Relaxed surfaces of MoO3 (P63/m)

Miller indices refer to the conventional cell with roughly a = 10.6 Å, c = 3.7 Å. A slab's termination, or an adsorbate's site, needn't be the most stable one. Unless it was free, the lattice is the bulk crystal's, which may come from another functional.

A (10-10) slab (12 Mo and 36 O atoms), relaxed in r2SCAN with the first 28 atoms held:
48
Lattice="3.6926 0 0 0 10.7464 0 0 0 33.8389" pbc="T T F"
O 0.923 3.842 11.945
O 2.769 1.363 11.97
O 0.923 9.156 12.102
O 0.923 6.532 12.591
Mo 0.923 4.372 13.582
O 2.769 4.961 13.856
O 0.923 2.953 14.462
O 2.769 7.793 14.725
O 0.923 5.785 15.332
Mo 2.769 6.375 15.605
O 2.769 4.215 16.597
O 2.769 1.591 17.086
O 2.769 6.904 17.242
O 0.923 9.384 17.217
Mo 2.769 3.062 17.874
O 0.923 3.12 18.521
Mo 0.923 9.437 18.885
O 0.923 0.373 19.245
O 2.769 5.001 19.249
O 0.923 7.215 19.235
O 2.769 8.905 19.259
Mo 2.769 6.683 19.609
O 2.769 2.253 19.973
Mo 0.923 2.311 20.62
O 2.769 6.736 21.277
O 0.923 9.215 21.252
O 0.923 3.782 21.408
O 0.923 1.158 21.897
O 2.769 9.442 7.227
O 0.923 4.074 7.839
O 2.769 6.844 7.783
Mo 2.769 8.358 8.51
O 0.923 8.457 9.216
Mo 0.923 4.075 9.504
O 0.923 1.849 9.823
O 2.769 3.494 9.844
O 2.769 10.474 9.831
O 0.923 5.729 9.928
Mo 2.769 1.364 10.312
O 2.769 7.609 10.696
Mo 0.923 7.689 11.309
Mo 0.923 9.695 22.906
O 2.769 10.274 23.195
O 0.923 8.259 23.752
O 2.769 2.604 24.207
O 0.923 0.383 24.565
Mo 2.769 1.048 24.827
O 2.769 1.207 26.496

A (10-10) slab (12 Mo and 36 O atoms), relaxed in r2SCAN:
48
Lattice="3.6926 0 0 0 10.7464 0 0 0 32.9297" pbc="T T F"
O 2.769 2.022 7.095
O 0.923 0.253 8.038
Mo 2.769 0.803 8.24
O 2.769 9.434 9.061
O 2.769 6.848 9.682
O 2.769 1.601 9.768
O 0.923 4.046 9.774
Mo 2.769 8.351 10.407
O 0.923 8.441 11.042
Mo 0.923 4.052 11.44
O 2.769 10.354 11.69
O 0.923 1.835 11.759
O 2.769 3.52 11.814
O 0.923 5.729 11.836
Mo 2.769 1.283 12.096
O 2.769 7.615 12.516
Mo 0.923 7.668 13.168
O 2.769 1.29 13.765
O 0.923 3.825 13.827
O 0.923 9.156 13.927
O 0.923 6.539 14.464
Mo 0.923 4.362 15.459
O 2.769 4.957 15.727
O 0.923 2.948 16.346
O 2.769 7.798 16.583
O 0.923 5.789 17.203
Mo 2.769 6.384 17.47
O 2.769 4.207 18.466
O 2.769 1.591 19.003
O 2.769 6.921 19.103
O 0.923 9.457 19.164
Mo 2.769 3.078 19.761
O 0.923 3.131 20.414
Mo 0.923 9.464 20.834
O 2.769 5.017 21.094
O 0.923 7.227 21.116
O 0.923 0.393 21.24
O 2.769 8.912 21.171
Mo 2.769 6.694 21.49
O 2.769 2.305 21.888
Mo 0.923 2.396 22.523
O 0.923 3.899 23.247
O 2.769 6.701 23.156
O 0.923 9.146 23.162
O 0.923 1.313 23.869
Mo 0.923 9.943 24.689
O 2.769 10.493 24.892
O 0.923 8.724 25.835

A (12-30) slab (18 Mo and 54 O atoms), relaxed in r2SCAN with the first 45 atoms held:
72
Lattice="3.6926 0 0 0 28.4324 0 0 0 29.4855" pbc="T T F"
O 0.923 4.638 11.563
O 2.769 12.029 11.806
O 0.923 14.044 11.878
Mo 2.769 10.322 12.017
O 0.923 25.685 12.142
Mo 2.769 22.077 12.181
O 0.923 22.724 12.246
O 0.923 9.942 12.544
Mo 2.769 14.311 12.471
O 2.769 15.959 12.734
O 0.923 2.319 12.884
Mo 0.923 3.967 13.147
O 2.769 8.336 13.074
O 2.769 23.986 13.372
Mo 0.923 24.633 13.437
O 2.769 21.026 13.477
Mo 0.923 7.956 13.602
O 2.769 4.234 13.74
O 0.923 6.249 13.812
O 2.769 28.004 13.975
O 2.769 13.64 14.055
O 2.769 10.887 14.325
O 0.923 25.669 14.811
O 0.923 22.916 15.081
O 0.923 8.552 15.16
O 2.769 1.875 15.324
O 0.923 3.89 15.395
Mo 2.769 0.167 15.534
Mo 2.769 11.923 15.699
O 0.923 15.53 15.659
O 0.923 12.57 15.764
Mo 2.769 4.157 15.988
O 0.923 28.22 16.062
O 2.769 5.805 16.252
O 0.923 20.597 16.402
O 2.769 26.614 16.592
Mo 0.923 22.245 16.665
O 2.769 13.832 16.889
O 2.769 10.871 16.994
Mo 0.923 14.478 16.955
Mo 0.923 26.234 17.119
O 2.769 22.512 17.258
O 0.923 24.527 17.33
O 2.769 17.849 17.493
O 2.769 3.485 17.572
O 2.769 3.097 7.225
O 0.923 14.932 8.258
O 0.923 7.442 8.628
Mo 2.769 3.772 8.76
O 0.923 4.483 8.797
O 0.923 12.394 9.112
Mo 0.923 13.984 9.638
O 2.769 2.488 9.835
O 2.769 5.737 9.821
Mo 0.923 6.374 9.911
O 2.769 14.325 10.272
O 2.769 9.737 10.455
O 2.769 21.161 10.772
O 0.923 7.395 11.302
O 0.923 15.419 18.376
O 0.923 26.853 18.667
O 0.923 22.199 18.909
O 2.769 20.081 19.002
Mo 2.769 18.378 19.073
Mo 2.769 22.527 19.547
O 0.923 18.086 19.676
O 2.769 24.195 19.746
O 2.769 16.585 20.307
Mo 0.923 16.163 20.888
O 0.923 14.49 21.03
O 2.769 21.914 21.111
O 0.923 16.729 22.461

A (11-20) slab (12 Mo and 36 O atoms), relaxed in r2SCAN with the first 28 atoms held:
48
Lattice="3.6926 0 0 0 18.6134 0 0 0 29.9139" pbc="T T F"
O 2.769 8.569 11.917
Mo 0.923 8.295 12.506
O 2.769 11.31 12.663
Mo 0.923 4.292 12.814
O 0.923 2.624 12.867
O 0.923 6.658 13.036
O 0.923 16.122 13.096
O 2.769 4.666 13.346
Mo 2.769 12.587 13.816
O 0.923 13.234 13.758
O 0.923 9.175 13.925
O 2.769 0.132 14.458
O 2.769 14.686 14.625
Mo 0.923 15.333 14.567
O 0.923 4.641 15.037
O 2.769 2.649 15.347
O 2.769 11.799 15.287
O 2.769 6.683 15.515
Mo 2.769 5.015 15.568
O 0.923 16.61 15.719
Mo 2.769 1.012 15.876
O 0.923 0.738 16.466
O 0.923 13.958 16.505
O 2.769 4.655 17.251
O 2.769 17.875 17.29
Mo 0.923 17.602 17.88
O 0.923 11.93 18.241
Mo 0.923 13.598 18.188
O 2.769 2.278 7.182
O 0.923 6.847 7.694
O 0.923 3.95 8.439
Mo 2.769 3.25 8.548
O 2.769 9.376 8.939
Mo 0.923 6.031 9.148
O 2.769 5.379 9.184
O 2.769 2.211 9.865
O 2.769 11.855 9.927
O 0.923 7.271 10.34
Mo 2.769 10.232 10.379
O 0.923 9.979 11.04
O 0.923 4.642 11.13
O 0.923 15.972 18.418
O 2.769 13.964 18.72
O 0.923 18.495 19.288
O 0.923 14.005 20.353
Mo 2.769 14.465 20.904
O 2.769 16.13 21.088
O 2.769 13.822 22.45

A (21-30) slab (18 Mo and 54 O atoms), relaxed in r2SCAN with the first 24 atoms held:
72
Lattice="3.6926 0 0 0 28.4324 0 0 0 24.5841" pbc="T T F"
O 0.923 16.132 10.808
O 0.923 4.497 11.047
O 2.769 8.492 11.077
O 2.769 11.325 11.292
O 0.923 23.503 11.366
O 2.769 25.598 11.45
O 2.769 18.966 11.65
Mo 0.923 8.335 11.708
Mo 2.769 23.971 11.817
O 0.923 13.422 12.004
O 2.769 21.605 12.047
Mo 2.769 12.797 12.183
Mo 0.923 15.636 12.401
O 0.923 6.828 12.537
O 2.769 15.011 12.58
Mo 0.923 4.462 12.767
O 0.923 9.467 12.934
Mo 2.769 20.098 12.876
O 0.923 2.834 13.134
O 2.769 4.93 13.219
O 0.923 17.108 13.292
O 0.923 19.94 13.507
O 2.769 23.935 13.537
O 2.769 12.301 13.777
O 0.923 5.937 7.287
O 2.769 26.707 7.476
O 0.923 22.862 7.559
O 2.769 1.388 7.651
O 2.769 15.236 7.75
O 0.923 13.227 7.931
O 2.769 8.748 8.165
Mo 0.923 26.67 8.154
Mo 2.769 13.673 8.343
O 2.769 11.389 8.462
O 0.923 3.265 8.566
Mo 2.769 2.612 8.815
Mo 0.923 5.457 8.888
O 2.769 4.817 9.036
O 0.923 25.237 9.056
Mo 0.923 22.704 9.235
O 0.923 27.88 9.299
Mo 2.769 9.918 9.359
O 0.923 21.052 9.516
O 2.769 23.209 9.727
O 0.923 6.932 9.77
O 0.923 9.778 9.983
O 2.769 13.832 10.054
O 2.769 1.854 10.303
O 0.923 26.578 14.281
O 0.923 14.601 14.53
O 2.769 18.654 14.601
O 2.769 21.5 14.815
O 0.923 5.223 14.857
O 2.769 7.38 15.068
Mo 0.923 18.515 15.225
O 2.769 0.552 15.286
Mo 2.769 5.729 15.349
O 2.769 3.196 15.528
O 0.923 23.615 15.548
Mo 2.769 22.975 15.696
Mo 0.923 25.82 15.769
O 2.769 25.168 16.018
O 0.923 17.044 16.122
Mo 0.923 14.759 16.241
Mo 2.769 1.763 16.43
O 0.923 19.684 16.419
O 2.769 15.205 16.653
O 0.923 13.196 16.834
O 0.923 27.044 16.933
O 2.769 5.57 17.025
O 0.923 1.725 17.108
O 2.769 22.495 17.297
